Relaxed crystal structures

ThNiSb (F-43m), relaxed in r2SCAN:
{"group": "F-43m", "cell": {"a": 6.54}, "sites": [["Th", "4a", 0, 0, 0], ["Ni", "4c", 0.25, 0.25, 0.25], ["Sb", "4b", 0.5, 0.5, 0.5]]}

LiLaSb (F-43m), relaxed in r2SCAN:
{"group": "F-43m", "cell": {"a": 6.775}, "sites": [["La", "4a", 0, 0, 0], ["Li", "4c", 0.25, 0.25, 0.25], ["Sb", "4b", 0.5, 0.5, 0.5]]}

LiScSb (F-43m), relaxed in r2SCAN:
{"group": "F-43m", "cell": {"a": 6.266}, "sites": [["Sc", "4a", 0, 0, 0], ["Li", "4c", 0.25, 0.25, 0.25], ["Sb", "4b", 0.5, 0.5, 0.5]]}

YCuSb (F-43m), relaxed in r2SCAN:
{"group": "F-43m", "cell": {"a": 6.438}, "sites": [["Y", "4a", 0, 0, 0], ["Cu", "4c", 0.25, 0.25, 0.25], ["Sb", "4b", 0.5, 0.5, 0.5]]}

LaRhSb (F-43m), relaxed in r2SCAN:
{"group": "F-43m", "cell": {"a": 6.76}, "sites": [["La", "4a", 0, 0, 0], ["Rh", "4c", 0.25, 0.25, 0.25], ["Sb", "4b", 0.5, 0.5, 0.5]]}

YRhSb (F-43m), relaxed in r2SCAN:
{"group": "F-43m", "cell": {"a": 6.518}, "sites": [["Y", "4a", 0, 0, 0], ["Rh", "4c", 0.25, 0.25, 0.25], ["Sb", "4b", 0.5, 0.5, 0.5]]}

CaPdSb (F-43m), relaxed in r2SCAN:
{"group": "F-43m", "cell": {"a": 6.621}, "sites": [["Ca", "4a", 0, 0, 0], ["Pd", "4c", 0.25, 0.25, 0.25], ["Sb", "4b", 0.5, 0.5, 0.5]]}
